Relaxed point defects in Mg2CdS3 (Fdd2)

Each is one defect in a periodic cell, named by the atoms that it adds and removes. Nearby atoms may have rearranged, and its site needn't be the most stable one. Unless it was free, the lattice is the bulk crystal's, which may come from another functional.

One S vacancy (Cd12Mg24S35, charge +2), relaxed in r2SCAN:
71
Lattice="0 0 11.4639 -12.1536 0 5.7319 0 -12.1542 5.7319" pbc="T T T"
Mg -0.024 -0.51 0.343
Cd -2.073 -2.011 2.886
S -0.002 -5.921 4.208
S -4.146 -2.005 4.299
Cd -4.06 -4.105 5.735
Mg -8.098 -4.022 5.725
Mg -0.009 -3.942 5.692
Mg -8.07 -0.024 5.721
Mg -4.078 -0.046 5.703
Cd -0.018 -7.529 6.072
S -2.059 -12.05 7.113
S -10.097 -0.083 7.123
S -2.028 -0.122 7.093
S -6.025 -8.07 7.186
S -2.131 -8.089 7.207
S -6.144 -4.106 7.167
S -1.954 -4.073 7.174
S -10.079 -4.047 7.17
Cd -6.007 -10.174 8.618
Mg -2.019 -10.108 8.607
Mg -6.089 -6.072 8.593
Mg -10.096 -6.038 8.588
Mg -2.074 -6.049 8.617
Mg -10.082 -2.065 8.605
Mg -2.064 -2.078 8.585
Cd -6.059 -2 8.573
S 0.001 -6.201 9.923
S -8.102 -6.171 9.972
S -4.079 -5.967 9.981
S -12.09 -1.962 10.01
S -8.138 -2.01 10.031
S -0.059 -2.007 9.987
S -3.953 -10.172 10.082
S -8.146 -10.142 10.08
S -0.076 -10.133 10.064
S -3.99 -2.012 10.058
Mg 0.001 -12.137 11.433
Mg -8.069 -8.097 11.44
Cd -4.088 -8.02 11.443
Mg -8.088 -0.054 11.436
Cd -8.085 -4.108 11.467
Mg -4.068 -4.019 11.455
Mg -4.088 -0.029 11.452
S -6.064 -12.053 12.854
S -10.04 -8.076 12.904
S -6.141 -8.102 12.944
S -1.946 -8.022 12.9
S -10.208 -4.121 12.874
S -6.012 -4.065 12.923
S -2.076 -4.084 12.875
S -6.096 -0.08 12.854
Cd -2.538 -10.155 13.969
Mg -6.16 -10.113 14.338
Mg -10.089 -6.064 14.341
Mg -6.067 -6.067 14.312
Mg -2.057 -6.036 14.332
Mg -6.095 -2.057 14.3
Cd -10.074 -2.042 14.324
Cd -10.155 -10.173 14.361
S -4.051 -6.168 15.702
S -8.085 -5.957 15.697
S -8.085 -10.175 15.814
S -4.166 -10.14 15.813
S -8.03 -2.013 15.794
Mg -12.147 -8.121 17.155
Mg -4.084 -8.091 17.174
Cd -8.077 -8.006 17.154
Cd -12.146 -4.159 17.152
S -10.13 -12.107 18.562
S -10.197 -8.047 18.639
Mg -9.605 -10.086 19.683

One S vacancy (Cd12Mg24S35, charge -2), relaxed in r2SCAN:
71
Lattice="0 0 11.4639 -12.1536 0 5.7319 0 -12.1542 5.7319" pbc="T T T"
Cd -2.03 -2.02 2.885
S -0.006 -5.918 4.246
S -4.17 -2.014 4.287
Cd -4.043 -4.11 5.737
Mg -8.092 -3.998 5.748
Mg -0.018 -4.019 5.718
Mg -4.087 -0.009 5.701
S -1.904 -8.158 7.024
S -2.102 -0.158 7.037
S -2.086 -12.105 7.145
S -5.971 -8.031 7.146
S -6.136 -4.086 7.217
S -1.97 -4.092 7.214
S -10.059 -4.011 7.202
Mg -2.005 -10.075 8.519
Mg -1.972 -6.203 8.492
Mg -10.201 -1.933 8.505
Cd -6.047 -10.15 8.572
Mg -10.164 -6.052 8.611
Mg -6.038 -6.097 8.628
Mg -2.049 -2.024 8.566
Cd -6.111 -1.942 8.621
S -3.956 -10.175 10.013
S -8.115 -10.111 10.041
S -0.015 -6.188 10.004
S -8.092 -6.137 9.967
S -3.984 -6.074 9.979
S -0.096 -2.015 10.049
S -8.251 -1.89 10.028
S -0.084 -10.13 10.058
S -12.082 -1.972 10.071
S -4.016 -2.032 10.066
Cd -11.675 -8.521 10.828
Mg -8.173 -12.11 11.433
Mg -4.037 -4.081 11.418
Cd -8.147 -4.045 11.422
Mg -0.061 -12.114 11.498
Mg -8.133 -8.101 11.463
Mg -0.036 -8.143 11.508
Cd -0.009 -4.106 11.476
Cd -3.914 -8.138 11.579
S -10.295 -12.15 12.693
S -6.139 -12.056 12.816
S -6.13 -0.096 12.83
S -6.12 -8.08 12.898
S -2.112 -4.15 12.919
S -6.031 -4.065 12.874
S -10.203 -4.035 12.926
S -10.018 -7.964 12.967
S -1.887 -8.255 13.089
Cd -10.193 -10.102 14.26
Mg -6.108 -10.094 14.312
Mg -1.987 -6.166 14.346
Mg -6.068 -6.077 14.302
Mg -6.114 -2.055 14.288
Cd -10.173 -1.908 14.337
Mg -10.131 -6.032 14.371
Cd -1.629 -10.579 14.914
S -8.101 -10.177 15.742
S -4.055 -6.168 15.7
S -8.072 -5.924 15.717
S -4.218 -10.137 15.792
S -8.059 -1.994 15.79
Mg -0.252 -11.979 16.948
Mg -4.078 -12.124 17.162
Mg -3.96 -8.159 17.169
Cd -8.075 -8.053 17.152
Mg -8.205 -12.08 17.26
S -10.155 -8.016 18.601
S -10.214 -11.903 18.702
Mg -10.253 -9.861 20.258

One S vacancy (Cd12Mg24S35, charge +1, atomic moments summing to 0.3 μB), relaxed in r2SCAN:
71
Lattice="0 0 11.4639 -12.1536 0 5.7319 0 -12.1542 5.7319" pbc="T T T"
Mg -0.045 -0.179 0.124
Cd -2.044 -1.999 2.873
S -0.006 -5.979 4.219
S -4.117 -1.959 4.323
Cd -0.066 -7.999 5.723
Cd -4.058 -4.087 5.723
Mg -0.012 -4.013 5.708
Mg -8.087 -0.018 5.72
S -2.056 -12.049 7.112
S -10.139 -0.069 7.085
S -6.029 -8.058 7.177
S -2.111 -8.1 7.185
S -6.15 -4.109 7.166
S -1.966 -4.061 7.184
S -10.071 -4.049 7.174
S -2.004 -0.042 7.164
Cd -6.062 -10.169 8.598
Mg -2.031 -10.101 8.602
Mg -6.074 -6.076 8.603
Mg -2.04 -6.066 8.59
Mg -10.113 -6.045 8.589
Mg -10.133 -2.042 8.576
Cd -6.079 -1.997 8.582
Mg -2.053 -2.045 8.573
S -8.1 -6.163 9.973
S -0.002 -6.171 9.953
S -4.052 -5.996 9.983
S -12.095 -1.998 10.046
S -8.176 -1.976 10.023
S -0.064 -1.963 10.001
S -3.985 -10.174 10.054
S -8.192 -10.143 10.067
S -0.07 -10.139 10.061
S -3.997 -2.015 10.054
Mg -8.095 -8.107 11.445
Mg -0.012 -8.115 11.434
Mg -4.065 -4.032 11.444
Mg -4.084 -0.009 11.448
Mg -4.039 -12.142 11.495
Mg -0.019 -12.15 11.453
Cd -4.055 -8.063 11.48
Cd -8.09 -4.083 11.453
Mg -8.102 -0.013 11.451
S -6.077 -12.061 12.848
S -10.109 -8.088 12.841
S -6.096 -0.088 12.849
S -6.151 -8.092 12.93
S -1.941 -8.061 12.929
S -10.199 -4.112 12.88
S -6.013 -4.057 12.925
S -2.09 -4.086 12.884
Cd -10.142 -10.159 14.336
Mg -6.075 -10.109 14.319
Mg -10.139 -6.094 14.299
Mg -6.08 -6.07 14.315
Mg -2.044 -6.058 14.32
Cd -10.092 -2.026 14.32
Mg -6.071 -2.046 14.32
Cd -1.97 -10.128 14.409
S -4.055 -6.163 15.702
S -8.122 -5.987 15.679
S -8.047 -10.179 15.768
S -4.104 -10.139 15.801
S -8.031 -2.02 15.791
Mg -4.076 -8.111 17.176
Cd -8.093 -8.046 17.16
Cd -12.152 -4.101 17.171
Mg -8.106 -4.044 17.173
S -10.141 -12.082 18.576
S -10.202 -8.055 18.641
Mg -9.918 -10.083 19.871

One interstitial Mg atom (Cd12Mg25S36, charge +1, atomic moments summing to 0.5 μB), loosely relaxed in r2SCAN:
73
Lattice="0 0 11.4639 -12.1536 0 5.7319 0 -12.1542 5.7319" pbc="T T T"
Cd -2.023 -2.017 2.87
S -0.001 -5.901 4.189
S -4.104 -1.985 4.315
Cd -0.153 -7.879 5.728
Cd -4.028 -4.096 5.727
Mg -0.001 -3.991 5.713
Mg -7.952 -0.144 5.715
Mg -4.016 -0.023 5.74
Mg -0.009 -0.027 5.752
S -10.125 -0.072 7.017
S -2.062 -12.073 7.137
S -2.018 -0.12 7.139
S -2.151 -8.093 7.242
S -6.021 -8.045 7.208
S -10.049 -4.05 7.173
S -6.124 -4.095 7.156
S -1.949 -4.08 7.183
Cd -5.992 -10.171 8.551
Mg -2.028 -10.119 8.606
Mg -2.022 -6.064 8.605
Mg -10.11 -6.049 8.582
Mg -6.036 -6.044 8.596
Mg -10.124 -2.071 8.583
Mg -2.055 -2.089 8.582
Cd -6.049 -2.009 8.594
S -8.07 -6.112 9.938
S -4.036 -5.976 9.985
S -0.072 -2.063 9.994
S -12.073 -1.988 10.037
S -8.161 -1.957 10.004
S -3.988 -10.182 10.072
S -8.216 -10.129 10.138
S -0.128 -10.145 10.147
S -3.986 -2.013 10.072
Mg -0.148 -0.169 11.439
Mg 0 -8.101 11.474
Mg -7.917 -7.959 11.455
Cd -3.99 -8.043 11.458
Cd -8.082 -4.05 11.454
Mg -4.05 -4.028 11.451
Mg -8.072 -0.032 11.48
Mg -4.073 -0.017 11.47
Mg -10.17 -10.098 11.582
S -10 -8.064 12.848
S -6.022 -12.062 12.865
S -1.932 -8.043 12.945
S -10.185 -4.116 12.873
S -6 -4.076 12.916
S -2.091 -4.098 12.887
S -6.081 -0.112 12.883
S -6.054 -8.089 12.959
Cd -2.092 -10.177 14.283
Mg -6.035 -10.111 14.336
Mg -6.049 -6.062 14.335
Mg -10.109 -6.044 14.335
Mg -2.047 -6.044 14.331
Mg -6.044 -2.088 14.319
Cd -10.116 -2.019 14.309
Cd -10.12 -10.157 14.592
S -12.129 -6.202 15.68
S -4.043 -6.174 15.724
S -8.09 -5.992 15.69
S -7.947 -10.182 15.845
S -4.093 -10.145 15.829
S -8.017 -2.07 15.758
Mg -4.074 -8.114 17.197
Cd -8.088 -8.034 17.2
Cd -12.145 -4.147 17.193
Mg -8.086 -4.059 17.182
S -10.109 -12.097 18.55
S -10.182 -8.062 18.653
Mg -10.123 -10.117 19.906
S -12.04 -10.213 21.536

S in place of one Mg atom (Cd12Mg23S37, charge +2), loosely relaxed in r2SCAN:
72
Lattice="0 0 11.4639 -12.1536 0 5.7319 0 -12.1542 5.7319" pbc="T T T"
Cd -2.048 -2.004 2.859
S -0.005 -6.012 4.24
S -4.115 -1.99 4.307
Mg -0.014 -4.017 5.701
Mg -4.052 -0.006 5.703
Mg -0.003 0.001 5.659
Cd -4.026 -4.087 5.753
Cd -0.017 -7.917 5.882
S -2.187 -12.069 7.111
S -10.004 -0.078 7.068
S -2.008 -0.088 7.077
S -2.123 -8.079 7.197
S -6.034 -8.048 7.169
S -10.039 -4.076 7.191
S -6.122 -4.109 7.177
S -1.925 -4.031 7.239
Mg -2.142 -1.996 8.545
Cd -6.063 -10.15 8.577
Mg -2.039 -10.09 8.581
Mg -10.108 -6.094 8.606
Mg -6.076 -6.081 8.609
Mg -2.045 -6.061 8.613
Mg -10.136 -2.07 8.573
Cd -6.084 -2.004 8.579
S -3.984 -10.178 10.031
S -0.067 -10.132 10.019
S -8.1 -6.147 9.982
S -4.054 -6.007 9.986
S -12.099 -2.018 10.017
S -8.183 -1.969 10.011
S -8.148 -10.123 10.07
S -4.002 -2.023 10.071
S -0.005 -1.73 10.104
Mg -7.967 -12.143 11.413
Mg -8.058 -8.091 11.444
Mg -4.092 -4.057 11.444
Mg -4.181 -0.01 11.431
Cd -4.044 -8.074 11.467
Cd -8.108 -4.073 11.454
S -6.021 -12.059 12.867
S -6.122 -8.081 12.93
S -1.928 -8.078 12.929
S -10.041 -8.045 12.889
S -10.223 -4.082 12.915
S -6.033 -4.065 12.923
S -2.117 -4.106 12.895
S -6.144 -0.092 12.864
Cd -2.235 -10.196 14.228
Cd -9.925 -1.965 14.22
Cd -10.131 -10.138 14.318
Mg -6.098 -10.089 14.309
Mg -10.107 -6.063 14.342
Mg -6.077 -6.071 14.328
Mg -2.047 -6.086 14.343
Mg -6.06 -2.061 14.308
S -12.147 -6.138 15.707
S -4.049 -6.145 15.715
S -8.104 -6.004 15.715
S -8.057 -10.167 15.756
S -4.152 -10.128 15.816
S -8.006 -2.029 15.812
S -12.137 -0.011 17.055
Mg -8.108 -12.15 17.158
Mg -12.143 -8.132 17.168
Cd -8.129 -8.068 17.206
Mg -4.085 -8.087 17.18
Mg -8.069 -4.065 17.185
Cd -12.147 -4.208 17.33
S -10.147 -12.067 18.532
S -10.227 -8.125 18.697
Mg -9.994 -10.161 19.995
S -12.113 -10.464 21.588

S in place of one Mg atom (Cd12Mg23S37, charge +4), relaxed in r2SCAN:
72
Lattice="0 0 11.4639 -12.1536 0 5.7319 0 -12.1542 5.7319" pbc="T T T"
Cd -2.002 -2.238 2.966
S -0.014 -5.945 4.2
S -4.092 -1.956 4.265
Cd -4.028 -4.067 5.737
Mg -0.016 -4.01 5.729
Cd -0.031 -7.729 5.929
S -1.696 -12.124 6.919
S -10.477 -0.028 6.915
S -2.03 -0.084 7.098
S -2.14 -8.054 7.167
S -6.056 -8.049 7.161
S -10.027 -4.095 7.165
S -6.111 -4.101 7.161
S -1.931 -4.022 7.237
Mg -2.199 -2.005 8.524
Cd -6.056 -10.137 8.557
Mg -1.967 -9.965 8.61
Mg -10.089 -6.104 8.613
Mg -6.082 -6.075 8.589
Mg -2.076 -6.043 8.613
Mg -10.201 -2.191 8.614
Cd -6.11 -2.013 8.555
S -3.94 -10.222 9.962
S -8.094 -6.126 9.974
S -4.071 -6.02 9.974
S -8.226 -1.927 9.96
S -8.144 -10.102 10.066
S -0.071 -10.148 10.065
S -12.098 -1.996 10.065
S -4.022 -2.044 10.064
S -0.022 -1.671 10.291
Mg -7.962 -12.131 11.312
Mg -4.2 -0.017 11.314
Mg -4.071 -12.153 11.432
Mg -8.019 -8.06 11.429
Cd -4.045 -8.098 11.417
Mg -4.147 -4.085 11.428
Cd -8.121 -4.048 11.419
Mg -0.005 -12.149 11.458
S -6.092 -12.061 12.84
S -10.032 -8.001 12.844
S -2.136 -4.144 12.845
S -6.073 -0.087 12.84
S -6.096 -8.09 12.91
S -1.942 -8.071 12.914
S -10.223 -4.07 12.916
S -6.069 -4.058 12.91
Cd -2.319 -10.167 14.173
Cd -9.86 -1.976 14.186
Mg -6.115 -10.083 14.284
Mg -6.08 -6.073 14.304
Mg -2.08 -6.102 14.344
Mg -10.084 -6.04 14.343
Mg -6.052 -2.065 14.285
Cd -10.167 -9.901 14.433
S -8.075 -10.192 15.728
S -12.15 -6.196 15.664
S -4.065 -6.118 15.708
S -8.097 -6.028 15.705
S -4.166 -10.11 15.818
S -8.002 -2.037 15.818
Mg -8.093 -12.151 17.162
S -0.006 -12.152 17.152
Mg -12.15 -8.131 17.19
Cd -8.136 -8.079 17.198
Mg -4.123 -8.049 17.167
Mg -8.043 -4.098 17.166
Cd -12.139 -4.403 17.386
S -10.132 -12.064 18.561
S -10.234 -8.122 18.697
Mg -9.956 -10.139 19.978
S -12.144 -10.489 21.758

S in place of one Mg atom (Cd12Mg23S37, charge -2), relaxed in r2SCAN:
72
Lattice="0 0 11.4639 -12.1536 0 5.7319 0 -12.1542 5.7319" pbc="T T T"
Mg -0.006 -0.009 0.026
Cd -1.898 -1.974 2.97
S -0.029 -6.037 4.299
S -4.106 -1.972 4.296
Mg -8.057 -0.082 5.647
Cd -4.027 -4.049 5.75
Cd -0.056 -8.119 5.811
S -10.062 -0.247 7.022
S -2.003 -12.064 7.166
S -6.086 -8.06 7.158
S -2.182 -8.106 7.229
S -10.065 -4.127 7.198
S -6.145 -4.097 7.171
S -1.961 -4.088 7.223
S -2.134 -0.121 7.181
Cd -6.159 -10.2 8.55
Mg -10.189 -6.134 8.596
Mg -6.085 -6.08 8.58
Mg -2.033 -6.096 8.618
Mg -10.163 -2.125 8.634
Cd -6.052 -1.982 8.614
Mg -2.024 -2.029 8.588
Mg -2.001 -10.155 8.736
S -8.111 -6.159 9.935
S -4.114 -10.167 10.015
S -4.085 -6 9.986
S -8.146 -2.022 10.038
S -8.196 -10.165 10.072
S -0.056 -6.156 10.066
S -12.029 -2.07 10.089
S -3.984 -2.04 10.101
S -0.063 -1.985 10.059
S -0.659 -10.654 10.816
Mg -8.05 -8.112 11.387
Mg -12.15 -4.012 11.445
Mg -4.02 -12.144 11.478
Mg -0.102 -8.286 11.468
Cd -4.044 -8.094 11.47
Cd -8.163 -4.113 11.487
Mg -4.062 -4.056 11.476
Cd -0.033 -4.072 11.494
Mg -8.134 -0.064 11.516
Mg -4.005 -0.012 11.492
S -6.09 -12.081 12.83
S -9.985 -8.012 12.81
S -6.053 -0.138 12.834
S -6.146 -8.117 12.939
S -6.039 -4.111 12.925
S -2.128 -4.082 12.947
S -2.023 -8.007 12.985
S -10.219 -4.155 12.961
Cd -9.709 -10.297 14.057
Cd -2.014 -10.226 14.286
Mg -5.979 -10.146 14.322
Mg -6.108 -6.107 14.339
Mg -6.054 -2.084 14.311
Cd -10.142 -1.938 14.269
Mg -10.2 -6.144 14.38
Mg -2.051 -6.041 14.388
S -11.829 -9.489 15.05
S -4.097 -6.148 15.744
S -8.139 -6.037 15.718
S -7.907 -10.24 15.792
S -4.082 -10.143 15.84
S -8.017 -2.102 15.758
Cd -8.203 -8.124 17.184
Mg -4.094 -8.12 17.203
Mg -8.12 -4.074 17.189
S -10.078 -12.086 18.585
S -10.258 -8.146 18.664
Mg -10.158 -10.206 20.026
S -12.098 -10.188 21.536

S in place of one Mg atom (Cd12Mg23S37, charge -4), relaxed in r2SCAN:
72
Lattice="0 0 11.4639 -12.1536 0 5.7319 0 -12.1542 5.7319" pbc="T T T"
Cd -2.017 -1.961 2.858
S -0.054 -5.929 4.279
S -4.123 -1.995 4.321
S -0.022 -2.046 4.432
Cd -4.083 -4.109 5.745
Cd -0.036 -8.047 5.755
Mg -0.031 -4.045 5.815
Mg -8.172 -3.933 5.77
S -10.251 -0.519 6.881
S -2.179 -12.054 7.107
S -2.011 -0.111 7.105
S -2.121 -8.117 7.225
S -5.958 -7.952 7.181
S -6.176 -4.093 7.202
S -2.028 -4.096 7.229
S -10.076 -4.103 7.293
Cd -6.082 -10.124 8.503
Cd -6.133 -1.974 8.615
Mg -2.087 -2.049 8.565
Mg -1.842 -10.116 8.685
Mg -10.113 -6.113 8.697
Mg -6.07 -6.057 8.669
Mg -1.965 -6.109 8.667
Mg -10.239 -2.067 8.655
S -8.159 -10.105 9.922
S -4 -10.19 9.983
S -0.01 -6.077 10.012
S -4.039 -5.971 10.008
S -0.177 -1.956 10.033
S -8.054 -6.18 10.07
S -4.036 -2.034 10.075
S -8.219 -1.941 10.079
S -0.372 -9.663 10.601
Mg -4.003 -12.138 11.45
Cd -3.93 -8.1 11.496
Cd -8.14 -4.092 11.499
Mg -4.061 -4.04 11.49
Mg -8.151 -11.892 11.637
Mg -8.127 -8.275 11.593
S -5.976 -12.118 12.845
S -10.134 -7.64 12.802
S -6.056 -7.999 12.914
S -1.911 -8.049 12.919
S -2.106 -4.075 12.925
S -6.103 -0.14 12.859
S -6.027 -4.032 12.967
S -10.199 -3.919 12.972
Cd -9.209 -10.114 13.651
Mg -6.302 -10.079 14.233
Cd -2.056 -10.116 14.281
Mg -2.02 -6.11 14.296
Mg -6.101 -6.061 14.361
Mg -10.201 -5.911 14.426
Mg -6.12 -2.029 14.384
Cd -10.159 -1.83 14.447
S -11.557 -10.83 14.791
S -4.185 -10.143 15.721
S -4.049 -6.166 15.718
S -8.106 -5.889 15.76
S -8.035 -1.892 15.871
S -7.887 -10.057 16.08
Mg -4.144 -12.127 17.141
Mg -12.151 -11.969 17.056
Mg -0.118 -12.147 17.239
Mg -4.047 -8.162 17.163
Cd -12.126 -4.095 17.195
Mg -8.159 -12.091 17.258
Cd -8.232 -7.944 17.378
S -10.195 -12.009 18.585
S -10.265 -7.988 18.749
Mg -10.179 -9.996 20.002
S -12.125 -10.17 21.536

S in place of one Mg atom (Cd12Mg23S37, charge +3, atomic moments summing to 0.6 μB), relaxed in r2SCAN:
72
Lattice="0 0 11.4639 -12.1536 0 5.7319 0 -12.1542 5.7319" pbc="T T T"
Cd -2.06 -2.077 2.915
S -4.13 -1.99 4.329
Mg -0.009 -4.013 5.713
Mg -4.072 -0.01 5.732
Mg -0.007 -0.006 5.694
Cd -4.007 -4.093 5.776
Cd -0.029 -7.831 5.901
S -10.288 -0.053 6.843
S -2.016 -0.086 7.101
S -6.041 -8.059 7.155
S -2.131 -8.06 7.19
S -10.023 -4.098 7.175
S -6.107 -4.118 7.183
S -2.283 -12.068 7.283
S -1.905 -4.016 7.261
Cd -6.057 -10.147 8.565
Mg -2.054 -10.008 8.641
Mg -10.087 -6.111 8.612
Mg -6.067 -6.096 8.602
Mg -2.047 -6.049 8.62
Mg -10.198 -2.148 8.576
Cd -6.076 -2.016 8.575
Mg -2.125 -1.988 8.572
S -8.219 -1.947 9.946
S -0.081 -10.143 10.049
S -8.085 -6.144 9.978
S -12.151 -5.982 9.954
S -4.052 -6.012 9.986
S -12.107 -2.01 10.034
S -4.004 -10.185 10.054
S -8.136 -10.106 10.061
S -3.994 -2.016 10.076
Mg -7.951 -12.147 11.309
Mg -8.029 -8.079 11.439
Cd -8.106 -4.054 11.417
Mg -4.101 -4.06 11.433
Mg -8.111 -0.009 11.405
Mg -4.192 -0.005 11.418
Cd -4.039 -8.061 11.479
S -6.093 -12.069 12.856
S -6.112 -8.079 12.936
S -1.921 -8.074 12.943
S -10.033 -8.017 12.859
S -10.206 -4.083 12.899
S -6.043 -4.061 12.902
S -2.122 -4.113 12.886
S -6.145 -0.096 12.858
Cd -2.245 -10.185 14.23
Cd -9.88 -1.976 14.19
Mg -6.1 -10.091 14.294
Mg -6.069 -6.06 14.321
Mg -10.086 -6.046 14.341
Mg -6.05 -2.072 14.295
Cd -10.184 -9.994 14.371
Mg -2.056 -6.082 14.354
S -8.085 -10.198 15.708
S -12.136 -6.173 15.689
S -4.05 -6.132 15.72
S -8.092 -6.023 15.71
S -4.157 -10.127 15.813
S -7.99 -2.058 15.809
S -12.034 -1.72 15.895
S -12.015 -0.015 17.061
Mg -12.14 -8.134 17.187
Cd -8.126 -8.094 17.185
Mg -4.095 -8.079 17.17
Mg -8.04 -4.095 17.181
Cd -12.145 -4.323 17.372
S -10.131 -12.072 18.525
S -10.214 -8.127 18.688
Mg -9.962 -10.159 19.972
S -12.002 -10.475 21.637

S in place of one Mg atom (Cd12Mg23S37, charge +1, atomic moments summing to 0.7 μB), relaxed in r2SCAN:
72
Lattice="0 0 11.4639 -12.1536 0 5.7319 0 -12.1542 5.7319" pbc="T T T"
Cd -2.032 -1.96 2.88
S -0.007 -6.046 4.252
S -4.126 -2.006 4.323
Mg -0.013 -4.052 5.717
Mg -8.091 -4.037 5.726
Mg -4.079 0 5.686
Mg -0.002 0 5.671
Cd -0.016 -8.024 5.833
Cd -4.053 -4.101 5.753
S -2.041 -0.083 7.04
S -2.171 -12.048 7.209
S -2.106 -8.091 7.205
S -6.013 -8.049 7.19
S -10.054 -4.061 7.202
S -6.144 -4.103 7.189
S -1.949 -4.055 7.223
S -9.966 -0.103 7.231
Mg -2.169 -1.998 8.502
Cd -6.077 -10.168 8.596
Mg -2.04 -10.103 8.618
Mg -10.116 -6.083 8.608
Mg -6.078 -6.076 8.615
Mg -2.04 -6.07 8.612
Mg -10.12 -2.059 8.627
Cd -6.085 -1.985 8.596
S -0.024 -1.781 9.873
S -8.102 -6.178 9.985
S -4.056 -5.977 9.988
S -8.167 -10.153 10.077
S -4.006 -10.144 10.058
S -0.07 -10.106 10.071
S -12.095 -2.046 10.069
S -8.152 -2.01 10.062
S -3.995 -2.001 10.077
Mg -8.076 0.001 11.421
Mg -8.052 -12.153 11.497
Mg -8.088 -8.127 11.453
Cd -4.079 -8.043 11.475
Cd -8.076 -4.115 11.474
Mg -4.07 -4.026 11.453
Mg -4.098 0 11.498
S -6.03 -12.056 12.867
S -10.062 -8.077 12.902
S -6.151 -8.082 12.945
S -1.956 -8.035 12.91
S -10.202 -4.126 12.902
S -6.008 -4.07 12.946
S -2.097 -4.076 12.901
S -6.123 -0.096 12.867
Cd -2.238 -10.177 14.199
Cd -9.928 -1.985 14.191
Mg -6.094 -10.101 14.325
Mg -10.115 -6.091 14.342
Mg -6.078 -6.076 14.344
Mg -2.042 -6.062 14.34
Mg -6.068 -2.052 14.326
Cd -10.132 -10.182 14.358
S -4.046 -6.165 15.721
S -12.149 -6.106 15.718
S -8.109 -5.986 15.721
S -8.033 -10.146 15.79
S -4.143 -10.14 15.817
S -8.022 -2.011 15.815
S -12.096 -0.002 16.731
Mg -12.148 -8.099 17.184
Mg -4.067 -8.113 17.191
Cd -8.103 -8.049 17.217
Cd -12.145 -4.114 17.288
S -10.116 -12.072 18.503
S -10.209 -8.097 18.684
Mg -9.994 -10.153 19.964
S -12.132 -10.384 21.338

S in place of one Mg atom (Cd12Mg23S37, charge -1, atomic moments summing to 0.6 μB), loosely relaxed in r2SCAN:
72
Lattice="0 0 11.4639 -12.1536 0 5.7319 0 -12.1542 5.7319" pbc="T T T"
Cd -1.924 -2.007 2.941
S -0.016 -5.995 4.241
S -4.113 -1.976 4.289
Cd -0.018 -8.074 5.699
Cd -4.027 -4.059 5.738
Mg -0.004 -3.996 5.689
Mg -8.096 -0.063 5.666
Mg -4.042 -0.022 5.756
S -10.116 -0.187 7.046
S -2.032 -12.113 7.087
S -6.035 -8.072 7.18
S -2.117 -8.059 7.158
S -10.047 -4.093 7.18
S -6.143 -4.11 7.155
S -1.953 -4.091 7.208
S -2.161 -0.101 7.224
Mg -2.132 -10.124 8.453
Cd -6.096 -10.203 8.59
Mg -10.139 -6.074 8.6
Mg -6.083 -6.078 8.585
Mg -2.006 -6.085 8.622
Mg -10.176 -2.103 8.619
Mg -2.032 -2.059 8.589
Cd -6.076 -1.995 8.583
S -3.98 -10.192 10.031
S -8.095 -6.162 9.966
S -4.066 -6.001 9.967
S -8.16 -2.006 10.024
S -0.066 -2.012 10.037
S -8.162 -10.156 10.075
S -0.016 -6.193 10.054
S -4.008 -2.052 10.065
S -12.054 -2.046 10.065
S -0.151 -10.927 11.354
Mg -8.089 -8.118 11.42
Mg -4.056 -0.033 11.443
Mg -0.013 -0.027 11.438
Cd -4.064 -8.073 11.452
Cd -8.135 -4.096 11.474
Mg -4.066 -4.054 11.457
Cd -0.007 -4.097 11.484
Mg -8.128 -0.046 11.481
Mg -0.028 -8.217 11.571
S -6.108 -12.076 12.822
S -6.071 -0.116 12.833
S -6.153 -8.118 12.923
S -10.053 -8.042 12.858
S -10.216 -4.161 12.923
S -6.029 -4.094 12.918
S -2.117 -4.091 12.905
S -2.023 -8.031 12.954
Cd -9.923 -10.242 14.123
Cd -2.068 -10.189 14.334
Mg -6.055 -10.14 14.315
Mg -6.092 -6.098 14.316
Mg -2.049 -6.043 14.347
Mg -6.066 -2.073 14.303
Cd -10.151 -1.996 14.273
Mg -10.171 -6.117 14.373
S -12.142 -9.74 15.362
S -4.08 -6.143 15.715
S -8.113 -6.028 15.703
S -8.021 -10.212 15.767
S -4.15 -10.134 15.841
S -8.032 -2.073 15.753
Cd -8.132 -8.096 17.192
Mg -4.085 -8.096 17.176
Mg -8.107 -4.062 17.167
S -10.054 -12.076 18.625
S -10.177 -8.096 18.696
Mg -10.132 -10.153 20.041
S -12.101 -10.188 21.505
